Relaxed structures: ZrNi4Ag

Biaxial strain was applied to ZrNi4Ag in the (001) plane. Positive strain is tensile. The atoms and the rest of the lattice relaxed, so that the only stress is the imposed one.

ZrNi4Ag (F-43m), relaxed in r2SCAN+SOC (our DFT code):
{"group": "F-43m", "cell": {"a": 6.778}, "sites": [["Ag", "4d", 0.25, 0.25, 0.75], ["Ni", "16e", 0.1244, 0.1244, 0.3756], ["Zr", "4a", 0, 0, 0]]}

ZrNi4Ag (F-43m), -1.2% biaxial strain in the (001) plane, relaxed in r2SCAN (our DFT code):
{"group": "I-4m2", "cell": {"a": 4.735, "c": 6.855}, "sites": [["Ag", "2d", 0, 0.5, 0.75], ["Ni", "8i", 0, 0.2487, 0.3755], ["Zr", "2a", 0, 0, 0]]}

ZrNi4Ag (F-43m), -1.2% biaxial strain in the (001) plane, relaxed in PBEsol (our DFT code):
{"group": "I-4m2", "cell": {"a": 4.711, "c": 6.821}, "sites": [["Ag", "2d", 0, 0.5, 0.75], ["Ni", "8i", 0, 0.2488, 0.3755], ["Zr", "2a", 0, 0, 0]]}

ZrNi4Ag (F-43m), -1.2% biaxial strain in the (001) plane, relaxed in r2SCAN+SOC (our DFT code):
{"group": "I-4m2", "cell": {"a": 4.735, "c": 6.855}, "sites": [["Ag", "2d", 0, 0.5, 0.75], ["Ni", "8i", 0, 0.2487, 0.3755], ["Zr", "2a", 0, 0, 0]]}

ZrNi4Ag (F-43m), -1.2% biaxial strain in the (001) plane, relaxed in LDA (SIESTA):
{"group": "I-4m2", "cell": {"a": 4.658, "c": 6.742}, "sites": [["Ag", "2d", 0, 0.5, 0.75], ["Ni", "8i", 0, 0.2489, 0.3755], ["Zr", "2a", 0, 0, 0]]}

ZrNi4Ag (F-43m), +1.2% biaxial strain in the (001) plane, relaxed in r2SCAN (our DFT code):
{"group": "I-4m2", "cell": {"a": 4.85, "c": 6.704}, "sites": [["Ag", "2d", 0, 0.5, 0.75], ["Ni", "8i", 0, 0.2488, 0.3757], ["Zr", "2a", 0, 0, 0]]}

ZrNi4Ag (F-43m), +1.2% biaxial strain in the (001) plane, relaxed in PBEsol (our DFT code):
{"group": "I-4m2", "cell": {"a": 4.826, "c": 6.671}, "sites": [["Ag", "2d", 0, 0.5, 0.75], ["Ni", "8i", 0, 0.249, 0.3756], ["Zr", "2a", 0, 0, 0]]}

ZrNi4Ag (F-43m), +1.2% biaxial strain in the (001) plane, relaxed in r2SCAN+SOC (our DFT code):
{"group": "I-4m2", "cell": {"a": 4.85, "c": 6.704}, "sites": [["Ag", "2c", 0, 0.5, 0.25], ["Ni", "8i", 0, 0.2488, 0.6243], ["Zr", "2a", 0, 0, 0]]}

ZrNi4Ag (F-43m), +1.2% biaxial strain in the (001) plane, relaxed in LDA (SIESTA):
{"group": "I-4m2", "cell": {"a": 4.771, "c": 6.591}, "sites": [["Ag", "2c", 0, 0.5, 0.25], ["Ni", "8i", 0, 0.249, 0.6244], ["Zr", "2a", 0, 0, 0]]}

ZrNi4Ag (F-43m), +2.4% biaxial strain in the (001) plane, relaxed in r2SCAN (our DFT code):
{"group": "I-4m2", "cell": {"a": 4.907, "c": 6.633}, "sites": [["Ag", "2d", 0, 0.5, 0.75], ["Ni", "8i", 0, 0.2488, 0.3756], ["Zr", "2a", 0, 0, 0]]}

ZrNi4Ag (F-43m), +2.4% biaxial strain in the (001) plane, relaxed in PBEsol (our DFT code):
{"group": "I-4m2", "cell": {"a": 4.883, "c": 6.6}, "sites": [["Ag", "2d", 0, 0.5, 0.75], ["Ni", "8i", 0, 0.249, 0.3756], ["Zr", "2a", 0, 0, 0]]}

ZrNi4Ag (F-43m), +2.4% biaxial strain in the (001) plane, relaxed in r2SCAN+SOC (our DFT code):
{"group": "I-4m2", "cell": {"a": 4.908, "c": 6.634}, "sites": [["Ag", "2c", 0, 0.5, 0.25], ["Ni", "8i", 0, 0.2489, 0.6243], ["Zr", "2a", 0, 0, 0]]}

ZrNi4Ag (F-43m), +2.4% biaxial strain in the (001) plane, relaxed in LDA (SIESTA):
{"group": "I-4m2", "cell": {"a": 4.828, "c": 6.52}, "sites": [["Ag", "2c", 0, 0.5, 0.25], ["Ni", "8i", 0, 0.249, 0.6245], ["Zr", "2a", 0, 0, 0]]}

ZrNi4Ag (F-43m), +2.4% biaxial strain in the (001) plane, other dimensions held, relaxed in r2SCAN (our DFT code):
{"group": "I-4m2", "cell": {"a": 4.907, "c": 6.777}, "sites": [["Ag", "2d", 0, 0.5, 0.75], ["Ni", "8i", 0, 0.2488, 0.3756], ["Zr", "2a", 0, 0, 0]]}

ZrNi4Ag (F-43m), +2.4% biaxial strain in the (001) plane, other dimensions held, relaxed in PBEsol (our DFT code):
{"group": "I-4m2", "cell": {"a": 4.883, "c": 6.744}, "sites": [["Ag", "2d", 0, 0.5, 0.75], ["Ni", "8i", 0, 0.249, 0.3756], ["Zr", "2a", 0, 0, 0]]}

ZrNi4Ag (F-43m), +2.4% biaxial strain in the (001) plane, other dimensions held, relaxed in r2SCAN+SOC (our DFT code):
{"group": "I-4m2", "cell": {"a": 4.908, "c": 6.778}, "sites": [["Ag", "2c", 0, 0.5, 0.25], ["Ni", "8i", 0, 0.2488, 0.6244], ["Zr", "2a", 0, 0, 0]]}

ZrNi4Ag (F-43m), +2.4% biaxial strain in the (001) plane, other dimensions held, relaxed in LDA (SIESTA):
{"group": "I-4m2", "cell": {"a": 4.828, "c": 6.667}, "sites": [["Ag", "2c", 0, 0.5, 0.25], ["Ni", "8i", 0, 0.249, 0.6245], ["Zr", "2a", 0, 0, 0]]}
